Relaxed structures from a DFT study of SiF2CH3 adsorbed on Si-terminated tetragonal MoSi2(112) precovered with 14.5 F per nm²

They can include metastable forms and reference structures, such as a clean host or a free molecule. Learned potentials proposed many of the starting structures, and made any amorphous part.

A slab (F18Mo24Si60), relaxed in rev-vdW-DF2 with the first 48 atoms held:
102
Lattice="12.8556 0 0 -3.222 9.6417 0 0 0 25" pbc="T T F"
Si 3.178 3.18 6
Si 9.606 3.18 6
Si -0.039 6.394 6
Si 6.389 6.394 6
Si 3.172 9.608 6
Si 9.6 9.608 6
Si 5.609 2.397 6.673
Si 12.036 2.397 6.673
Si 2.392 5.611 6.673
Si 8.82 5.611 6.673
Si -0.825 8.825 6.673
Si 5.603 8.825 6.673
Mo 1.581 1.583 7.321
Mo 8.009 1.583 7.321
Mo 4.793 4.797 7.321
Mo 11.22 4.797 7.321
Mo 1.576 8.011 7.321
Mo 8.004 8.011 7.321
Si 3.982 0.769 7.968
Si 10.41 0.769 7.968
Si 0.765 3.983 7.968
Si 7.193 3.983 7.968
Si 3.977 7.197 7.968
Si 10.404 7.197 7.968
Si 3.196 3.199 8.641
Si 9.624 3.199 8.641
Si -0.02 6.413 8.641
Si 6.407 6.413 8.641
Si 3.191 9.627 8.641
Si 9.619 9.627 8.641
Mo 5.597 2.385 9.289
Mo 12.024 2.385 9.289
Mo 2.38 5.599 9.289
Mo 8.808 5.599 9.289
Mo -0.836 8.813 9.289
Mo 5.591 8.813 9.289
Si 1.57 1.571 9.937
Si 7.997 1.571 9.937
Si 4.781 4.785 9.937
Si 11.209 4.785 9.937
Si 1.564 7.999 9.937
Si 7.992 7.999 9.937
Si 4 0.787 10.609
Si 10.428 0.787 10.609
Si 0.784 4.001 10.609
Si 7.212 4.001 10.609
Si 3.995 7.215 10.609
Si 10.423 7.215 10.609
Mo 3.193 3.18 11.226
Mo 9.593 3.179 11.221
Mo 6.388 6.383 11.227
Mo 3.176 9.602 11.215
Mo 9.593 9.62 11.238
Mo -0.019 6.416 11.298
Si 5.56 2.349 11.897
Si 2.39 5.582 11.884
Si 5.596 8.735 11.94
Si 11.963 2.374 12.036
Si -0.885 8.83 12.025
Si 8.748 5.54 12.068
Si 7.997 1.568 12.38
Si 1.606 1.619 12.481
Si 4.832 4.765 12.472
Si 11.204 4.811 12.489
Si 8.019 8.03 12.456
Si 1.649 8.066 12.548
Mo 4.046 0.813 13.163
Mo 0.845 4.059 13.162
Mo 4.016 7.145 13.167
Mo 10.402 7.264 13.23
Mo 10.352 0.804 13.257
Mo 7.167 3.905 13.255
Si -0.249 6.211 13.877
Si 2.871 2.83 14.125
Si 2.901 9.29 14.31
Si 5.7 2.265 14.51
Si 2.496 5.595 14.477
Si 5.344 9.019 14.491
Si 8.783 9.071 14.473
Si 8.629 2.271 14.561
Si 5.606 5.766 14.553
F -0.002 2.987 14.972
F 9.541 6.103 15.03
F -0.047 9.523 15.036
Si 11.334 2.267 15.074
Si 8.164 5.168 15.104
Si -1.47 8.659 15.075
F 0.822 0.447 15.232
F 0.502 6.954 15.171
F 10.58 3.717 15.325
F 7.113 6.601 15.306
F 2.713 2.665 15.729
F 2.491 8.958 15.843
F 5.165 5.215 16.003
F 8.559 8.575 15.986
F 8.457 2.029 16.143
F 5.56 2.286 16.108
F 2.464 5.473 16.07
F 5.534 8.744 16.066
F 11.432 1.689 16.553
F 8.212 4.751 16.632
F -1.49 8.123 16.567

A slab (F18Mo24Si60), relaxed in rev-vdW-DF2 with the first 48 atoms held:
102
Lattice="12.8556 0 0 -3.222 9.6417 0 0 0 25" pbc="T T F"
Si 3.178 3.18 6
Si 9.606 3.18 6
Si -0.039 6.394 6
Si 6.389 6.394 6
Si 3.172 9.608 6
Si 9.6 9.608 6
Si 5.609 2.397 6.673
Si 12.036 2.397 6.673
Si 2.392 5.611 6.673
Si 8.82 5.611 6.673
Si -0.825 8.825 6.673
Si 5.603 8.825 6.673
Mo 1.581 1.583 7.321
Mo 8.009 1.583 7.321
Mo 4.793 4.797 7.321
Mo 11.22 4.797 7.321
Mo 1.576 8.011 7.321
Mo 8.004 8.011 7.321
Si 3.982 0.769 7.968
Si 10.41 0.769 7.968
Si 0.765 3.983 7.968
Si 7.193 3.983 7.968
Si 3.977 7.197 7.968
Si 10.404 7.197 7.968
Si 3.196 3.199 8.641
Si 9.624 3.199 8.641
Si -0.02 6.413 8.641
Si 6.407 6.413 8.641
Si 3.191 9.627 8.641
Si 9.619 9.627 8.641
Mo 5.597 2.385 9.289
Mo 12.024 2.385 9.289
Mo 2.38 5.599 9.289
Mo 8.808 5.599 9.289
Mo -0.836 8.813 9.289
Mo 5.591 8.813 9.289
Si 1.57 1.571 9.937
Si 7.997 1.571 9.937
Si 4.781 4.785 9.937
Si 11.209 4.785 9.937
Si 1.564 7.999 9.937
Si 7.992 7.999 9.937
Si 4 0.787 10.609
Si 10.428 0.787 10.609
Si 0.784 4.001 10.609
Si 7.212 4.001 10.609
Si 3.995 7.215 10.609
Si 10.423 7.215 10.609
Mo 3.191 3.194 11.193
Mo 9.615 3.188 11.23
Mo -0.022 6.415 11.231
Mo 6.397 6.4 11.206
Mo 3.163 9.611 11.227
Mo 9.613 9.618 11.201
Si 2.411 5.519 11.948
Si 5.611 8.759 11.924
Si 12.03 2.338 11.963
Si 5.516 2.401 11.969
Si 8.767 5.586 12.049
Si -0.877 8.818 11.955
Si 8.011 1.586 12.473
Si 1.639 1.661 12.456
Si 4.864 4.83 12.49
Si -1.561 4.853 12.482
Si 8.057 8.057 12.49
Si 1.575 8.079 12.587
Mo 3.969 0.799 13.204
Mo 10.407 0.788 13.174
Mo 0.737 4.007 13.186
Mo 7.218 3.954 13.225
Mo 4.004 7.225 13.151
Mo -2.404 7.264 13.188
Si -0.442 6.064 14.288
Si 2.128 6.039 14.383
Si 2.821 9.243 14.378
Si 9.056 9.205 14.437
Si 6.012 2.086 14.47
Si 9.037 2.571 14.515
Si 11.757 2.56 14.521
Si -0.894 8.967 14.543
Si 5.406 9.067 14.466
Si 5.55 5.879 14.587
F 0.909 0.486 15.015
F 1.689 3.078 14.99
F 9.545 6.203 14.986
Si 3.186 2.29 15.092
F 10.415 3.699 15.058
Si 8.122 5.32 15.058
F 3.958 3.723 15.161
F 7.176 6.788 15.159
F -0.718 5.768 15.852
F 8.75 8.705 15.935
F 2.487 8.857 15.915
F 8.701 2.136 16.028
F -0.661 2.295 16.041
F 2.204 5.775 15.962
F 5.911 2.151 16.081
F 5.257 5.61 16.138
F -0.569 8.583 16.068
F 5.518 8.864 16.055
F 3.086 1.776 16.589
F 8.171 4.914 16.59

A slab (F18Mo24Si60), relaxed in rev-vdW-DF2 with the first 48 atoms held:
102
Lattice="12.8556 0 0 -3.222 9.6417 0 0 0 25" pbc="T T F"
Si 3.178 3.18 6
Si 9.606 3.18 6
Si -0.039 6.394 6
Si 6.389 6.394 6
Si 3.172 9.608 6
Si 9.6 9.608 6
Si 5.609 2.397 6.673
Si 12.036 2.397 6.673
Si 2.392 5.611 6.673
Si 8.82 5.611 6.673
Si -0.825 8.825 6.673
Si 5.603 8.825 6.673
Mo 1.581 1.583 7.321
Mo 8.009 1.583 7.321
Mo 4.793 4.797 7.321
Mo 11.22 4.797 7.321
Mo 1.576 8.011 7.321
Mo 8.004 8.011 7.321
Si 3.982 0.769 7.968
Si 10.41 0.769 7.968
Si 0.765 3.983 7.968
Si 7.193 3.983 7.968
Si 3.977 7.197 7.968
Si 10.404 7.197 7.968
Si 3.196 3.199 8.641
Si 9.624 3.199 8.641
Si -0.02 6.413 8.641
Si 6.407 6.413 8.641
Si 3.191 9.627 8.641
Si 9.619 9.627 8.641
Mo 5.597 2.385 9.289
Mo 12.024 2.385 9.289
Mo 2.38 5.599 9.289
Mo 8.808 5.599 9.289
Mo -0.836 8.813 9.289
Mo 5.591 8.813 9.289
Si 1.57 1.571 9.937
Si 7.997 1.571 9.937
Si 4.781 4.785 9.937
Si 11.209 4.785 9.937
Si 1.564 7.999 9.937
Si 7.992 7.999 9.937
Si 4 0.787 10.609
Si 10.428 0.787 10.609
Si 0.784 4.001 10.609
Si 7.212 4.001 10.609
Si 3.995 7.215 10.609
Si 10.423 7.215 10.609
Mo 3.191 3.184 11.234
Mo 9.596 3.181 11.229
Mo 6.391 6.383 11.222
Mo 3.174 9.599 11.223
Mo 9.593 9.615 11.239
Mo -0.031 6.407 11.264
Si 5.56 2.353 11.899
Si 2.378 5.591 11.867
Si 5.595 8.738 11.93
Si 11.976 2.367 12.027
Si -0.876 8.812 12.024
Si 8.748 5.544 12.064
Si 7.993 1.566 12.395
Si 8.014 8.016 12.442
Si 1.602 1.611 12.483
Si 4.831 4.775 12.464
Si 11.21 4.83 12.479
Si 1.625 8.043 12.57
Mo 4.041 0.817 13.161
Mo 0.856 4.07 13.164
Mo 4.012 7.156 13.153
Mo 10.359 0.8 13.251
Mo 7.164 3.914 13.257
Mo 10.403 7.284 13.252
Si 2.884 2.853 14.101
Si -0.425 6.029 14.125
Si 2.927 9.323 14.279
Si 2.387 5.715 14.426
Si 8.768 9.045 14.445
Si 5.715 2.26 14.511
Si 5.357 9.022 14.483
Si 8.67 2.318 14.553
Si 5.564 5.764 14.557
F -0.001 2.992 14.97
F 9.507 6.119 15.041
F 0.037 9.418 15.024
Si 11.356 2.236 15.078
Si 8.131 5.181 15.12
Si -1.471 8.708 15.098
F 0.95 0.532 15.25
F 10.545 3.663 15.326
F 7.075 6.593 15.353
F 2.816 2.847 15.721
F -0.47 5.874 15.735
F 2.512 8.942 15.804
F 5.08 5.202 15.989
F 2.281 5.791 16.02
F 8.591 8.598 15.98
F 8.465 2.025 16.122
F 5.588 2.271 16.109
F 5.539 8.753 16.059
F 11.462 1.668 16.558
F 8.197 4.74 16.64
F -1.476 8.192 16.595

A slab (CF20H3Mo24Si61), relaxed in rev-vdW-DF2 with the first 48 atoms held:
109
Lattice="12.8556 0 0 -3.222 9.6417 0 0 0 25" pbc="T T F"
Si 3.178 3.18 6
Si 9.606 3.18 6
Si -0.039 6.394 6
Si 6.389 6.394 6
Si 3.172 9.608 6
Si 9.6 9.608 6
Si 5.609 2.397 6.673
Si 12.036 2.397 6.673
Si 2.392 5.611 6.673
Si 8.82 5.611 6.673
Si -0.825 8.825 6.673
Si 5.603 8.825 6.673
Mo 1.581 1.583 7.321
Mo 8.009 1.583 7.321
Mo 4.793 4.797 7.321
Mo 11.22 4.797 7.321
Mo 1.576 8.011 7.321
Mo 8.004 8.011 7.321
Si 3.982 0.769 7.968
Si 10.41 0.769 7.968
Si 0.765 3.983 7.968
Si 7.193 3.983 7.968
Si 3.977 7.197 7.968
Si 10.404 7.197 7.968
Si 3.196 3.199 8.641
Si 9.624 3.199 8.641
Si -0.02 6.413 8.641
Si 6.407 6.413 8.641
Si 3.191 9.627 8.641
Si 9.619 9.627 8.641
Mo 5.597 2.385 9.289
Mo 12.024 2.385 9.289
Mo 2.38 5.599 9.289
Mo 8.808 5.599 9.289
Mo -0.836 8.813 9.289
Mo 5.591 8.813 9.289
Si 1.57 1.571 9.937
Si 7.997 1.571 9.937
Si 4.781 4.785 9.937
Si 11.209 4.785 9.937
Si 1.564 7.999 9.937
Si 7.992 7.999 9.937
Si 4 0.787 10.609
Si 10.428 0.787 10.609
Si 0.784 4.001 10.609
Si 7.212 4.001 10.609
Si 3.995 7.215 10.609
Si 10.423 7.215 10.609
Mo 3.187 3.204 11.233
Mo 9.615 3.167 11.2
Mo -0.039 6.409 11.227
Mo 6.383 6.383 11.21
Mo 3.177 9.612 11.217
Mo 9.595 9.61 11.236
Si 5.552 2.392 11.883
Si 2.372 5.589 11.928
Si 5.62 8.684 11.878
Si 11.979 2.379 12.027
Si 8.77 5.538 12.034
Si -0.863 8.787 12.048
Si 7.989 1.644 12.404
Si 8.014 8.01 12.443
Si 1.61 1.624 12.47
Si -1.623 4.854 12.47
Si 1.623 8.102 12.524
Si 4.874 4.893 12.682
Mo 10.391 0.803 13.227
Mo 4.042 0.861 13.165
Mo 7.225 3.88 13.158
Mo 0.805 4.069 13.167
Mo 3.901 7.227 13.22
Mo 10.39 7.254 13.266
Si 2.828 2.874 14.129
Si 5.054 9.38 14.082
Si -0.501 5.978 14.339
Si 5.592 2.519 14.438
Si 8.763 9.02 14.445
Si 8.829 2.574 14.512
Si 2.225 5.779 14.503
Si 2.768 9.354 14.555
F -0.072 2.994 15.001
F 9.277 6.132 15.012
F 0.812 7.03 14.982
F -0.079 9.489 14.979
Si 11.371 2.122 15.06
Si 7.85 5.245 15.064
Si -1.524 8.668 15.097
F 6.836 6.708 15.234
F 0.826 0.463 15.309
F 10.358 3.534 15.271
Si 5.001 6.686 15.347
F 2.661 2.665 15.726
F -0.907 5.468 15.816
F 8.456 2.074 16.011
F 8.487 8.563 15.968
F 5.55 2.508 16.054
F 5.015 5.28 16.115
F 2.378 5.386 16.056
F 11.411 1.66 16.581
F 7.876 4.862 16.611
F 5.021 7.76 16.552
F -1.444 8.136 16.589
Si 2.457 9.324 16.99
F 4.245 0.325 17.3
F 2.305 7.768 17.355
H 7.959 0.179 17.857
H 6.85 1.572 18.033
C 6.931 0.48 18.091
H 6.694 0.155 19.117

A slab (CF20H3Mo24Si61), relaxed in rev-vdW-DF2 with the first 48 atoms held:
109
Lattice="12.8556 0 0 -3.222 9.6417 0 0 0 25" pbc="T T F"
Si 3.178 3.18 6
Si 9.606 3.18 6
Si -0.039 6.394 6
Si 6.389 6.394 6
Si 3.172 9.608 6
Si 9.6 9.608 6
Si 5.609 2.397 6.673
Si 12.036 2.397 6.673
Si 2.392 5.611 6.673
Si 8.82 5.611 6.673
Si -0.825 8.825 6.673
Si 5.603 8.825 6.673
Mo 1.581 1.583 7.321
Mo 8.009 1.583 7.321
Mo 4.793 4.797 7.321
Mo 11.22 4.797 7.321
Mo 1.576 8.011 7.321
Mo 8.004 8.011 7.321
Si 3.982 0.769 7.968
Si 10.41 0.769 7.968
Si 0.765 3.983 7.968
Si 7.193 3.983 7.968
Si 3.977 7.197 7.968
Si 10.404 7.197 7.968
Si 3.196 3.199 8.641
Si 9.624 3.199 8.641
Si -0.02 6.413 8.641
Si 6.407 6.413 8.641
Si 3.191 9.627 8.641
Si 9.619 9.627 8.641
Mo 5.597 2.385 9.289
Mo 12.024 2.385 9.289
Mo 2.38 5.599 9.289
Mo 8.808 5.599 9.289
Mo -0.836 8.813 9.289
Mo 5.591 8.813 9.289
Si 1.57 1.571 9.937
Si 7.997 1.571 9.937
Si 4.781 4.785 9.937
Si 11.209 4.785 9.937
Si 1.564 7.999 9.937
Si 7.992 7.999 9.937
Si 4 0.787 10.609
Si 10.428 0.787 10.609
Si 0.784 4.001 10.609
Si 7.212 4.001 10.609
Si 3.995 7.215 10.609
Si 10.423 7.215 10.609
Mo 3.189 3.182 11.225
Mo 9.595 3.177 11.226
Mo -0.035 6.407 11.229
Mo 6.388 6.384 11.222
Mo 3.181 9.608 11.198
Mo 9.598 9.609 11.238
Si 5.565 2.36 11.896
Si 2.35 5.602 11.918
Si 11.966 2.373 12.042
Si 5.576 8.741 12.004
Si -0.859 8.789 12.04
Si 8.768 5.542 12.057
Si 8.006 1.55 12.434
Si 8.016 8.01 12.439
Si 1.603 1.611 12.472
Si -1.608 4.848 12.478
Si 4.806 4.782 12.451
Si 1.652 8.084 12.508
Mo 4.049 0.829 13.155
Mo 10.377 0.779 13.245
Mo 7.173 3.929 13.236
Mo 0.83 4.064 13.165
Mo 3.994 7.156 13.152
Mo 10.421 7.258 13.259
Si 2.851 2.847 14.112
Si -0.444 5.984 14.322
Si 2.92 9.288 14.305
Si 8.805 9.021 14.428
Si 5.734 2.261 14.499
Si 8.816 2.486 14.499
Si 2.316 5.772 14.525
Si 5.541 5.752 14.514
Si 5.3 9.068 14.646
F 0.841 7.042 14.921
F -0.026 2.986 14.972
F 9.462 6.118 15.032
F -0.009 9.519 15.008
Si 11.395 2.137 15.056
Si 8.072 5.209 15.12
Si -1.458 8.694 15.083
F 10.428 3.55 15.215
F 0.889 0.485 15.273
F 7.03 6.62 15.384
F 2.75 2.727 15.724
F -0.841 5.483 15.804
F 2.421 8.915 15.815
F 5.102 5.086 15.921
F 8.521 2.131 16.045
F 8.607 8.552 15.957
F 5.603 2.268 16.096
F 2.433 5.51 16.105
F 11.485 1.702 16.577
F 8.149 4.766 16.642
F -1.395 8.158 16.575
Si 5.191 8.959 17.11
H 3.86 6.891 17.495
F 7.351 0.396 17.618
F 6.62 9.442 17.633
H 5.597 6.615 17.812
C 4.777 7.338 17.894
H 4.619 7.565 18.962

A slab (F18Mo24Si60), relaxed in rev-vdW-DF2 with the first 48 atoms held:
102
Lattice="12.8556 0 0 -3.222 9.6417 0 0 0 25" pbc="T T F"
Si 3.178 3.18 6
Si 9.606 3.18 6
Si -0.039 6.394 6
Si 6.389 6.394 6
Si 3.172 9.608 6
Si 9.6 9.608 6
Si 5.609 2.397 6.673
Si 12.036 2.397 6.673
Si 2.392 5.611 6.673
Si 8.82 5.611 6.673
Si -0.825 8.825 6.673
Si 5.603 8.825 6.673
Mo 1.581 1.583 7.321
Mo 8.009 1.583 7.321
Mo 4.793 4.797 7.321
Mo 11.22 4.797 7.321
Mo 1.576 8.011 7.321
Mo 8.004 8.011 7.321
Si 3.982 0.769 7.968
Si 10.41 0.769 7.968
Si 0.765 3.983 7.968
Si 7.193 3.983 7.968
Si 3.977 7.197 7.968
Si 10.404 7.197 7.968
Si 3.196 3.199 8.641
Si 9.624 3.199 8.641
Si -0.02 6.413 8.641
Si 6.407 6.413 8.641
Si 3.191 9.627 8.641
Si 9.619 9.627 8.641
Mo 5.597 2.385 9.289
Mo 12.024 2.385 9.289
Mo 2.38 5.599 9.289
Mo 8.808 5.599 9.289
Mo -0.836 8.813 9.289
Mo 5.591 8.813 9.289
Si 1.57 1.571 9.937
Si 7.997 1.571 9.937
Si 4.781 4.785 9.937
Si 11.209 4.785 9.937
Si 1.564 7.999 9.937
Si 7.992 7.999 9.937
Si 4 0.787 10.609
Si 10.428 0.787 10.609
Si 0.784 4.001 10.609
Si 7.212 4.001 10.609
Si 3.995 7.215 10.609
Si 10.423 7.215 10.609
Mo 3.186 3.186 11.233
Mo 9.593 3.174 11.23
Mo -0.037 6.406 11.237
Mo 6.391 6.377 11.223
Mo 3.177 9.612 11.223
Mo 9.594 9.611 11.243
Si 5.558 2.364 11.89
Si 2.342 5.596 11.917
Si 5.627 8.706 11.856
Si 11.971 2.382 12.024
Si -0.864 8.793 12.037
Si 8.768 5.54 12.056
Si 7.978 1.611 12.442
Si 8.028 8 12.446
Si 1.599 1.611 12.477
Si -1.617 4.847 12.483
Si 4.803 4.79 12.465
Si 1.629 8.077 12.508
Mo 4.05 0.831 13.167
Mo 10.389 0.795 13.248
Mo 0.817 4.061 13.172
Mo 3.98 7.158 13.16
Mo 7.16 3.942 13.254
Mo 10.421 7.262 13.264
Si 2.831 2.851 14.122
Si 5.175 9.218 14.144
Si -0.444 5.989 14.318
Si 2.836 9.289 14.325
Si 8.812 9.026 14.425
Si 5.66 2.341 14.5
Si 8.806 2.52 14.544
Si 2.307 5.757 14.521
Si 5.526 5.785 14.549
F 0.85 7.036 14.946
F -0.073 2.997 15.008
F 9.459 6.13 15.043
F -0.01 9.513 15.027
Si 11.379 2.114 15.083
Si 8.056 5.243 15.119
Si -1.462 8.691 15.09
F 0.886 0.487 15.278
F 10.349 3.506 15.308
F 7.027 6.667 15.343
F 2.716 2.703 15.731
F -0.86 5.477 15.793
F 2.546 8.998 15.894
F 8.43 2.002 16.029
F 5.114 5.205 15.996
F 8.568 8.589 15.96
F 5.573 2.304 16.1
F 2.456 5.495 16.094
F 11.443 1.646 16.599
F 8.121 4.788 16.639
F -1.413 8.153 16.582
